Relaxed surfaces of BaNpO4 (Pbcm)

Miller indices refer to the conventional cell with roughly a = 5.8 Å, b = 8.1 Å, c = 8.2 Å. A slab's termination, or an adsorbate's site, needn't be the most stable one. Unless it was free, the lattice is the bulk crystal's, which may come from another functional.

A (131) slab (20 Ba, 20 Np and 80 O atoms, net moment 3 μB), relaxed in r2SCAN with the first 48 atoms held:
120
Lattice="10.0127 0 0 0.1173 16.2829 0 0 0 28.7779" pbc="T T F"
O 8.786 0.467 12.106
Ba 0.22 14.415 12.365
O 2.987 13.874 12.55
O 3.988 11.085 12.589
O 1.484 0.855 12.784
Np 0.059 2.079 12.79
O 8.646 3.302 12.795
Np 0.117 10.22 12.79
O 7.26 6.566 13.029
O 6.259 9.355 12.99
Ba 10.028 6.026 13.215
O 1.343 3.691 13.473
O 3.93 2.341 13.638
Ba 3.372 8.494 13.641
O 6.344 15.914 13.722
O 8.705 10.841 13.844
O 1.402 11.623 13.838
Np 3.416 4.119 13.962
Np 3.474 12.26 13.962
O 5.547 12.898 14.086
O 8.257 13.679 14.08
O 0.605 8.607 14.201
O 2.902 5.896 14.286
Ba 3.577 16.026 14.283
O 5.488 4.547 14.45
Ba 6.817 2.212 14.709
O 9.584 1.671 14.895
O 0.69 15.166 14.934
O 8.198 4.935 15.128
Np 6.773 6.159 15.134
O 5.348 7.383 15.14
Np 6.831 14.3 15.134
O 2.96 13.435 15.334
O 3.962 10.647 15.374
Ba 6.729 10.106 15.559
O 8.058 7.771 15.818
O 0.631 6.422 15.982
Ba 10.086 12.575 15.986
O 2.928 3.711 16.067
O 5.406 14.922 16.189
O 8.116 15.703 16.182
Np 0.059 0.058 16.307
Np 0.117 8.199 16.307
O 2.131 0.695 16.431
O 4.841 1.477 16.425
O 7.319 12.687 16.546
Ba 0.161 3.824 16.628
O 9.616 9.977 16.631
O 5.432 11.111 7.894
O 0.707 2.638 8.051
O 8.332 8.887 8.09
Np 6.897 10.008 8.116
O 8.165 11.769 8.523
Ba 6.565 14.017 8.731
O 4.052 14.78 8.703
O 0.759 10.469 8.931
Np 0.143 3.972 9.239
Np 0.099 12.182 9.247
Ba 9.624 0.502 9.301
O 8.423 3.2 9.251
O 1.908 4.784 9.307
O 2.905 7.701 9.302
O 9.529 13.973 9.363
O 4.815 5.508 9.463
O 7.076 0.132 9.635
Ba 0.252 7.927 9.741
O 1.988 12.664 9.794
Ba 3.538 10.381 9.983
O 6.309 9.808 10.167
O 7.287 7.06 10.258
O 4.866 12.963 10.443
O 1.966 15.603 10.418
O 9.522 5.308 10.459
Np 3.411 6.16 10.455
Np 3.435 14.317 10.461
O 0.682 2.464 10.78
Ba 3.327 1.9 10.9
Ba 6.808 4.442 11.101
O 9.573 11.805 11.313
O 4.669 15.919 11.286
O 7.303 14.434 11.373
O 1.982 6.71 11.574
O 4.731 7.565 11.552
Np 6.765 8.175 11.625
Np 6.779 16.278 11.611
O 1.542 9.609 11.714
O 6.156 1.849 11.807
O 3.865 4.508 11.821
O 8.883 8.822 11.767
Ba 6.827 11.932 11.997
O 2.151 8.607 16.682
Ba 3.487 6.284 17.028
O 6.208 5.804 17.195
Np 3.423 2.069 17.518
O 7.317 2.99 17.459
O 4.835 8.931 17.541
Np 3.412 10.251 17.497
O 1.987 11.614 17.548
O 0.673 14.847 17.493
O 9.495 1.189 17.647
Ba 3.363 14.309 17.904
Ba 6.583 0.258 18.182
O 4.876 11.888 18.182
O 1.997 2.68 18.474
O 9.719 7.973 18.475
O 7.359 10.464 18.544
O 4.873 3.49 18.568
O 3.973 0.53 18.69
Np 6.701 4.28 18.677
Np 6.796 12.342 18.676
O 8.676 5.069 18.768
O 1.478 5.657 18.767
Ba 6.968 7.869 18.761
O 6.162 14.127 19.006
O 2.743 9.762 19.242
Ba 0.159 10.538 19.209
O 8.603 12.671 19.231
Np 0.12 6.318 19.816
O 6.161 5.552 19.9
O 8.849 7.063 20.883
